Relaxed structures: Cmce P(010) on Pna21 ZnGeN2(010)

6 cells of P(010) on 3 of ZnGeN2(010), with [10-1] along [100]; the film is strained by −0.5% and −3.9% in the plane and +1.0% along its normal. The learned potential PET-MAD placed the film on the substrate, for up to three pairs of terminations. DFT then relaxed up to 6 Å on each side of the interface, with the rest of the substrate held and the rest of the film rigid, and the same atoms of each slab alone.

The interface (Ge36N72P120Zn36), relaxed in r2SCAN+rVV10:
264
Lattice="0 5.4392 0 -15.5458 0 0 0 0 57.6" pbc="T T F"
N -12.382 2.27 6.883
N -7.2 2.27 6.883
N -2.019 2.27 6.883
N -14.796 0.405 7.166
N -9.614 0.405 7.166
N -4.432 0.405 7.166
Zn -10.514 2.155 7.189
Zn -5.332 2.155 7.189
Zn -0.15 2.155 7.189
Ge -13.048 0.713 7.329
Ge -7.866 0.713 7.329
Ge -2.684 0.713 7.329
N -12.213 5.062 8.537
N -7.031 5.062 8.537
N -1.85 5.062 8.537
Zn -12.967 3.211 8.579
Zn -7.785 3.211 8.579
Zn -2.603 3.211 8.579
Ge -15.534 5.018 8.634
Ge -10.352 5.018 8.634
Ge -5.17 5.018 8.634
N -14.993 3.254 8.74
N -9.811 3.254 8.74
N -4.629 3.254 8.74
N -14.993 0.531 10.159
N -9.811 0.531 10.159
N -4.629 0.531 10.159
Zn -12.957 0.462 10.298
Zn -7.775 0.462 10.298
Zn -2.593 0.462 10.298
Ge -10.372 2.307 10.258
Ge -5.19 2.307 10.258
Ge -0.008 2.307 10.258
N -12.232 2.367 10.337
N -7.05 2.367 10.337
N -1.868 2.367 10.337
N -14.815 3.08 11.763
N -9.633 3.08 11.763
N -4.451 3.08 11.763
Ge -12.955 3.138 11.858
Ge -7.773 3.138 11.858
Ge -2.591 3.138 11.858
Zn -15.542 4.986 11.851
Zn -10.36 4.986 11.851
Zn -5.178 4.986 11.851
N -12.394 4.909 11.954
N -7.212 4.909 11.954
N -2.03 4.909 11.954
N -12.394 2.189 13.363
N -7.212 2.189 13.363
N -2.03 2.189 13.363
Ge -12.955 0.418 13.459
Ge -7.773 0.418 13.459
Ge -2.591 0.418 13.459
Zn -15.542 2.267 13.467
Zn -10.36 2.267 13.467
Zn -5.178 2.267 13.467
N -14.815 0.36 13.555
N -9.633 0.36 13.555
N -4.451 0.36 13.555
N -12.224 5.079 14.973
N -7.042 5.079 14.973
N -1.86 5.079 14.973
Zn -12.951 3.172 15.06
Zn -7.769 3.172 15.06
Zn -2.587 3.172 15.06
Ge -10.364 5.021 15.068
Ge -5.182 5.021 15.068
Ge 0 5.021 15.068
N -14.985 3.25 15.164
N -9.803 3.25 15.164
N -4.621 3.25 15.164
N -14.985 0.53 16.573
N -9.803 0.53 16.573
N -4.621 0.53 16.573
Zn -12.951 0.453 16.677
Zn -7.769 0.453 16.677
Zn -2.587 0.453 16.677
Ge -10.364 2.301 16.669
Ge -5.182 2.301 16.669
Ge 0 2.301 16.669
N -12.224 2.36 16.765
N -7.042 2.36 16.765
N -1.86 2.36 16.765
N -14.815 3.08 18.182
N -9.633 3.08 18.182
N -4.451 3.08 18.182
Ge -12.955 3.138 18.278
Ge -7.773 3.138 18.278
Ge -2.591 3.138 18.278
Zn -15.542 4.986 18.27
Zn -10.36 4.986 18.27
Zn -5.178 4.986 18.27
N -12.394 4.909 18.374
N -7.212 4.909 18.374
N -2.03 4.909 18.374
N -12.394 2.189 19.783
N -7.212 2.189 19.783
N -2.03 2.189 19.783
Ge -12.953 0.419 19.868
Ge -7.77 0.419 19.889
Ge -2.595 0.417 19.888
Zn -10.36 2.258 19.873
Zn -5.187 2.269 19.866
Zn 0 2.258 19.868
N -14.817 0.36 19.966
N -9.626 0.358 19.975
N -4.453 0.371 19.984
N -12.213 5.074 21.355
N -7.036 5.108 21.43
N -1.87 5.07 21.415
N -14.99 3.242 21.547
Zn -12.946 3.186 21.451
N -9.797 3.242 21.539
Zn -7.772 3.196 21.473
Zn -2.598 3.163 21.481
N -4.631 3.261 21.527
Ge -10.356 5.014 21.488
Ge -5.173 5.038 21.504
Ge -0.004 5.009 21.467
N -14.985 0.534 22.958
Zn -12.947 0.513 23.037
N -9.784 0.52 23.001
N -4.608 0.564 23.03
Zn -7.785 0.528 23.131
Ge -15.529 2.297 23.071
Ge -10.325 2.294 23.072
Ge -5.153 2.351 23.072
Zn -2.577 0.425 23.157
N -12.184 2.342 23.159
N -1.843 2.317 23.189
N -7.007 2.402 23.209
N -4.413 3.261 24.442
Ge -12.989 3.384 24.441
N -14.767 3.098 24.515
N -9.586 3.14 24.49
Ge -7.81 3.242 24.639
Zn -15.405 4.972 24.62
N -12.4 5.017 24.637
Ge -2.633 3.072 24.679
Zn -10.486 4.912 24.673
Zn -5.223 5.048 24.726
N -1.933 4.822 24.914
N -7.264 5.047 24.915
P -2.118 5.185 26.583
P -7.598 5.4 26.624
P -2.483 1.904 26.829
P -4.644 1.402 26.954
P -9.801 5.202 27.039
P -7.322 3.207 27.075
P -15.507 5.259 27.113
P -5.162 3.517 27.215
P -12.517 1.263 27.321
P -10.381 1.823 27.294
P -13.057 3.35 27.299
P -15.235 3.084 27.375
P -5.092 0.798 29.195
P -10.282 4.496 29.194
P -15.187 0.441 29.28
P -7.23 0.527 29.331
P -7.709 2.594 29.268
P -13.008 0.711 29.416
P -9.867 2.373 29.392
P -12.437 4.059 29.351
P -4.784 4.086 29.396
P -2.214 2.355 29.452
P -0.048 2.582 29.51
P -2.628 4.385 29.504
P -11.198 0.45 32.57
P -3.425 0.45 32.57
P -9.047 0.761 32.561
P -1.275 0.761 32.561
P -13.789 2.263 32.57
P -6.016 2.263 32.57
P -11.638 2.574 32.561
P -3.865 2.574 32.561
P -8.607 4.076 32.57
P -0.834 4.076 32.57
P -14.229 4.387 32.561
P -6.456 4.387 32.561
P -8.605 1.357 34.693
P -0.832 1.357 34.693
P -14.228 1.669 34.704
P -6.455 1.669 34.704
P -11.196 3.171 34.693
P -3.423 3.171 34.693
P -9.046 3.482 34.704
P -1.273 3.482 34.704
P -13.787 4.984 34.693
P -6.014 4.984 34.693
P -11.637 5.295 34.704
P -3.864 5.295 34.704
P -10.343 1.667 37.944
P -2.57 1.667 37.944
P -12.934 3.48 37.944
P -5.161 3.48 37.944
P -15.525 5.293 37.944
P -7.752 5.293 37.944
P -12.493 1.357 37.953
P -4.72 1.357 37.953
P -15.084 3.17 37.953
P -7.311 3.17 37.953
P -9.902 4.983 37.953
P -2.129 4.983 37.953
P -15.083 0.451 40.076
P -7.31 0.451 40.076
P -12.932 0.762 40.087
P -5.16 0.762 40.087
P -9.901 2.264 40.076
P -2.128 2.264 40.076
P -15.523 2.575 40.087
P -7.751 2.575 40.087
P -12.492 4.077 40.076
P -4.719 4.077 40.076
P -10.342 4.388 40.087
P -2.569 4.388 40.087
P -11.198 0.45 43.336
P -3.425 0.45 43.336
P -9.047 0.761 43.327
P -1.275 0.761 43.327
P -13.789 2.263 43.336
P -6.016 2.263 43.336
P -11.638 2.574 43.327
P -3.865 2.574 43.327
P -8.607 4.076 43.336
P -0.834 4.076 43.336
P -14.229 4.387 43.327
P -6.456 4.387 43.327
P -8.605 1.357 45.459
P -0.832 1.357 45.459
P -14.228 1.669 45.47
P -6.455 1.669 45.47
P -11.196 3.171 45.459
P -3.423 3.171 45.459
P -9.046 3.482 45.47
P -1.273 3.482 45.47
P -13.787 4.984 45.459
P -6.014 4.984 45.459
P -11.637 5.295 45.47
P -3.864 5.295 45.47
P -12.48 1.386 48.683
P -4.707 1.386 48.683
P -10.33 1.694 48.68
P -2.557 1.694 48.68
P -15.071 3.199 48.683
P -7.298 3.199 48.683
P -12.921 3.507 48.68
P -5.148 3.507 48.68
P -9.889 5.012 48.683
P -2.116 5.012 48.683
P -15.512 5.32 48.68
P -7.739 5.32 48.68
P -15.069 0.481 50.79
P -7.296 0.481 50.79
P -12.922 0.784 50.798
P -5.149 0.784 50.798
P -9.887 2.294 50.79
P -2.114 2.294 50.79
P -15.513 2.597 50.798
P -7.74 2.597 50.798
P -12.478 4.107 50.79
P -4.705 4.107 50.79
P -10.331 4.41 50.798
P -2.558 4.41 50.798

The strained slab of Cmce P(010) alone (P120), relaxed in r2SCAN+rVV10:
120
Lattice="0 5.4392 0 -15.5458 0 0 0 0 38.4" pbc="T T F"
P -12.429 1.424 7.402
P -4.656 1.423 7.401
P -10.28 1.731 7.403
P -2.508 1.732 7.403
P -15.02 3.238 7.402
P -7.248 3.235 7.402
P -12.871 3.544 7.403
P -5.099 3.544 7.403
P -9.837 5.05 7.402
P -2.066 5.051 7.402
P -15.463 5.359 7.403
P -7.689 5.357 7.403
P -15.023 0.515 9.534
P -7.249 0.513 9.534
P -12.87 0.828 9.533
P -5.096 0.827 9.533
P -9.84 2.326 9.534
P -2.069 2.328 9.534
P -15.461 2.641 9.534
P -7.687 2.64 9.534
P -12.431 4.14 9.534
P -4.659 4.139 9.534
P -10.278 4.452 9.533
P -2.506 4.455 9.533
P -11.182 0.441 12.763
P -3.409 0.441 12.763
P -9.031 0.752 12.754
P -1.258 0.752 12.754
P -13.773 2.254 12.763
P -6 2.254 12.763
P -11.622 2.565 12.754
P -3.849 2.565 12.754
P -8.591 4.067 12.763
P -0.818 4.067 12.763
P -14.213 4.378 12.754
P -6.44 4.378 12.754
P -8.589 1.349 14.886
P -0.816 1.349 14.886
P -14.212 1.659 14.897
P -6.439 1.659 14.897
P -11.18 3.162 14.886
P -3.407 3.162 14.886
P -9.03 3.473 14.897
P -1.257 3.473 14.897
P -13.771 4.975 14.886
P -5.998 4.975 14.886
P -11.621 5.286 14.897
P -3.848 5.286 14.897
P -12.477 1.347 18.146
P -4.704 1.347 18.146
P -10.327 1.658 18.137
P -2.554 1.658 18.137
P -15.068 3.161 18.146
P -7.295 3.161 18.146
P -12.918 3.471 18.137
P -5.145 3.471 18.137
P -9.886 4.974 18.146
P -2.113 4.974 18.146
P -15.509 5.284 18.137
P -7.736 5.284 18.137
P -15.066 0.442 20.269
P -7.293 0.442 20.269
P -12.916 0.753 20.28
P -5.143 0.753 20.28
P -9.884 2.255 20.269
P -2.112 2.255 20.269
P -15.507 2.566 20.28
P -7.734 2.566 20.28
P -12.475 4.068 20.269
P -4.703 4.068 20.269
P -10.325 4.379 20.28
P -2.552 4.379 20.28
P -11.182 0.441 23.529
P -3.409 0.441 23.529
P -9.031 0.752 23.52
P -1.258 0.752 23.52
P -13.773 2.254 23.529
P -6 2.254 23.529
P -11.622 2.565 23.52
P -3.849 2.565 23.52
P -8.591 4.067 23.529
P -0.818 4.067 23.529
P -14.213 4.378 23.52
P -6.44 4.378 23.52
P -8.589 1.349 25.652
P -0.816 1.349 25.652
P -14.212 1.659 25.663
P -6.439 1.659 25.663
P -11.18 3.162 25.652
P -3.407 3.162 25.652
P -9.03 3.473 25.663
P -1.257 3.473 25.663
P -13.771 4.975 25.652
P -5.998 4.975 25.652
P -11.621 5.286 25.663
P -3.848 5.286 25.663
P -12.464 1.377 28.876
P -4.691 1.377 28.876
P -10.314 1.685 28.873
P -2.541 1.685 28.873
P -15.055 3.19 28.876
P -7.282 3.19 28.876
P -12.905 3.498 28.873
P -5.132 3.498 28.873
P -9.873 5.003 28.876
P -2.1 5.003 28.876
P -15.496 5.311 28.873
P -7.723 5.311 28.873
P -15.053 0.472 30.983
P -7.28 0.472 30.983
P -12.906 0.775 30.991
P -5.133 0.775 30.991
P -9.871 2.285 30.983
P -2.098 2.285 30.983
P -15.497 2.588 30.991
P -7.724 2.588 30.991
P -12.462 4.098 30.983
P -4.689 4.098 30.983
P -10.315 4.401 30.991
P -2.542 4.401 30.991

The interface (Ge36N72P120Zn36), relaxed in r2SCAN+rVV10:
264
Lattice="0 5.4392 0 -15.5458 0 0 0 0 57.6" pbc="T T F"
N -14.841 3.039 6.889
N -9.659 3.039 6.889
N -4.477 3.039 6.889
N -12.385 4.91 7.142
N -7.203 4.91 7.142
N -2.021 4.91 7.142
Zn -10.479 4.74 7.208
Zn -5.297 4.74 7.208
Zn -0.115 4.74 7.208
Ge -13.172 3.295 7.298
Ge -7.99 3.295 7.298
Ge -2.808 3.295 7.298
N -12.376 2.18 8.514
N -7.195 2.18 8.514
N -2.013 2.18 8.514
Ge -12.966 0.425 8.619
Ge -7.784 0.425 8.619
Ge -2.602 0.425 8.619
Zn -10.367 2.222 8.569
Zn -5.185 2.222 8.569
Zn -0.003 2.222 8.569
N -14.823 0.347 8.724
N -9.641 0.347 8.724
N -4.459 0.347 8.724
N -12.231 5.092 10.148
N -7.049 5.092 10.148
N -1.867 5.092 10.148
N -14.995 3.241 10.328
Zn -12.961 3.19 10.276
N -9.813 3.241 10.328
Zn -7.779 3.19 10.276
N -4.631 3.241 10.328
Zn -2.597 3.19 10.276
Ge -10.369 5.018 10.254
Ge -5.187 5.018 10.254
Ge -0.005 5.018 10.254
N -14.985 0.53 11.746
N -9.803 0.53 11.746
N -4.621 0.53 11.746
Ge -10.364 2.301 11.843
Ge -5.182 2.301 11.843
Ge 0 2.301 11.843
Zn -12.951 0.453 11.85
Zn -7.769 0.453 11.85
Zn -2.587 0.453 11.85
N -12.224 2.36 11.938
N -7.042 2.36 11.938
N -1.86 2.36 11.938
N -14.815 3.08 13.356
N -9.633 3.08 13.356
N -4.451 3.08 13.356
Zn -15.542 4.986 13.444
Zn -10.36 4.986 13.444
Zn -5.178 4.986 13.444
Ge -12.955 3.138 13.451
Ge -7.773 3.138 13.451
Ge -2.591 3.138 13.451
N -12.394 4.909 13.548
N -7.212 4.909 13.548
N -2.03 4.909 13.548
N -12.394 2.189 14.956
N -7.212 2.189 14.956
N -2.03 2.189 14.956
N -14.815 0.36 15.148
Ge -12.955 0.418 15.053
N -9.633 0.36 15.148
Ge -7.773 0.418 15.053
N -4.451 0.36 15.148
Ge -2.591 0.418 15.053
Zn -15.542 2.267 15.06
Zn -10.36 2.267 15.06
Zn -5.178 2.267 15.06
N -12.224 5.079 16.566
N -7.042 5.079 16.566
N -1.86 5.079 16.566
Zn -12.951 3.172 16.654
Zn -7.769 3.172 16.654
Zn -2.587 3.172 16.654
Ge -10.364 5.021 16.661
Ge -5.182 5.021 16.661
Ge 0 5.021 16.661
N -14.985 3.25 16.758
N -9.803 3.25 16.758
N -4.621 3.25 16.758
N -14.985 0.53 18.166
N -9.803 0.53 18.166
N -4.621 0.53 18.166
Zn -12.951 0.453 18.27
Zn -7.769 0.453 18.27
Zn -2.587 0.453 18.27
Ge -10.364 2.301 18.263
Ge -5.182 2.301 18.263
Ge 0 2.301 18.263
N -12.224 2.36 18.358
N -7.042 2.36 18.358
N -1.86 2.36 18.358
N -14.815 3.08 19.776
N -9.633 3.08 19.776
N -4.451 3.08 19.776
Zn -15.541 4.979 19.848
Zn -10.371 4.979 19.842
Ge -12.955 3.134 19.864
Ge -7.775 3.143 19.88
Ge -2.592 3.14 19.868
N -12.4 4.901 19.945
Zn -5.182 4.982 19.852
N -7.203 4.913 19.981
N -2.032 4.91 19.972
N -12.393 2.176 21.343
Ge -12.958 0.414 21.444
N -7.201 2.209 21.417
N -2.048 2.2 21.389
N -4.462 0.347 21.548
N -14.826 0.367 21.526
N -9.635 0.372 21.494
Ge -7.79 0.435 21.469
Ge -2.602 0.423 21.465
Zn -15.541 2.261 21.458
Zn -10.369 2.271 21.465
Zn -5.171 2.258 21.497
N -12.214 5.045 22.929
Ge -10.361 5.056 23.036
N -7.049 5.115 23.018
N -1.868 5.095 22.995
Zn -12.927 3.166 23.066
Zn -7.798 3.225 23.106
Zn -2.606 3.208 23.075
N -14.958 3.292 23.128
N -9.781 3.299 23.133
Ge -15.539 5.05 23.061
Ge -5.193 5.053 23.092
N -4.649 3.277 23.286
N -9.745 0.616 24.418
N -14.938 0.543 24.509
N -4.595 0.581 24.504
Ge -10.495 2.282 24.532
Zn -12.956 0.471 24.583
Zn -2.627 0.536 24.615
Ge -15.44 2.282 24.586
Zn -7.854 0.517 24.651
N -12.277 2.285 24.673
N -1.768 2.4 24.716
Ge -5.147 2.285 24.803
N -7.043 2.464 25.028
P -2.096 3.068 26.277
P -7.701 2.91 26.501
P -9.838 3.158 26.655
P -15.5 3.122 26.932
P -7.336 5.048 26.864
P -2.509 1.063 27.142
P -13.101 5.264 27.131
P -4.633 1.495 27.225
P -5.178 4.817 27.151
P -15.284 5.326 27.211
P -10.564 1.157 27.266
P -12.645 1.961 27.337
P -7.37 2.32 28.693
P -7.92 0.233 28.997
P -2.272 0.626 29.347
P -5.281 2.168 29.257
P -15.28 2.49 29.268
P -2.727 3.963 29.26
P -4.864 4.319 29.337
P -0.092 0.347 29.406
P -10.001 0.788 29.378
P -12.713 4.596 29.402
P -13.132 2.437 29.489
P -10.647 4.176 29.605
P -11.902 0.588 32.57
P -4.129 0.588 32.57
P -14.052 0.898 32.561
P -6.279 0.898 32.561
P -9.311 2.401 32.57
P -1.538 2.401 32.57
P -11.461 2.712 32.561
P -3.688 2.712 32.561
P -14.492 4.214 32.57
P -6.72 4.214 32.57
P -8.87 4.524 32.561
P -1.097 4.524 32.561
P -14.494 1.495 34.693
P -6.721 1.495 34.693
P -8.871 1.806 34.703
P -1.098 1.806 34.703
P -11.903 3.308 34.693
P -4.13 3.308 34.693
P -14.053 3.619 34.703
P -6.28 3.619 34.703
P -9.312 5.121 34.693
P -1.539 5.121 34.693
P -11.462 5.432 34.703
P -3.689 5.432 34.703
P -12.756 1.805 37.944
P -4.984 1.805 37.944
P -10.165 3.618 37.944
P -2.393 3.618 37.944
P -15.347 5.431 37.944
P -7.574 5.431 37.944
P -10.606 1.494 37.953
P -2.833 1.494 37.953
P -8.015 3.307 37.953
P -0.242 3.307 37.953
P -13.197 5.121 37.953
P -5.424 5.121 37.953
P -8.017 0.589 40.076
P -0.244 0.589 40.076
P -10.167 0.9 40.086
P -2.394 0.9 40.086
P -13.199 2.402 40.076
P -5.426 2.402 40.076
P -15.349 2.713 40.086
P -7.576 2.713 40.086
P -10.608 4.215 40.076
P -2.835 4.215 40.076
P -12.758 4.526 40.086
P -4.985 4.526 40.086
P -11.902 0.588 43.336
P -4.129 0.588 43.336
P -14.052 0.898 43.327
P -6.279 0.898 43.327
P -9.311 2.401 43.336
P -1.538 2.401 43.336
P -11.461 2.712 43.327
P -3.688 2.712 43.327
P -14.492 4.214 43.336
P -6.72 4.214 43.336
P -8.87 4.524 43.327
P -1.097 4.524 43.327
P -14.494 1.495 45.459
P -6.721 1.495 45.459
P -8.871 1.806 45.469
P -1.098 1.806 45.469
P -11.903 3.308 45.459
P -4.13 3.308 45.459
P -14.053 3.619 45.469
P -6.28 3.619 45.469
P -9.312 5.121 45.459
P -1.539 5.121 45.459
P -11.462 5.432 45.469
P -3.689 5.432 45.469
P -15.36 0.018 48.679
P -7.587 0.018 48.679
P -10.62 1.524 48.683
P -2.847 1.524 48.683
P -12.769 1.831 48.679
P -4.996 1.831 48.679
P -8.029 3.337 48.683
P -0.256 3.337 48.683
P -10.178 3.644 48.679
P -2.405 3.644 48.679
P -13.21 5.15 48.683
P -5.438 5.15 48.683
P -8.031 0.619 50.789
P -0.258 0.619 50.789
P -10.177 0.922 50.797
P -2.404 0.922 50.797
P -13.213 2.432 50.789
P -5.44 2.432 50.789
P -15.359 2.735 50.797
P -7.586 2.735 50.797
P -10.622 4.245 50.789
P -2.849 4.245 50.789
P -12.768 4.548 50.797
P -4.995 4.548 50.797
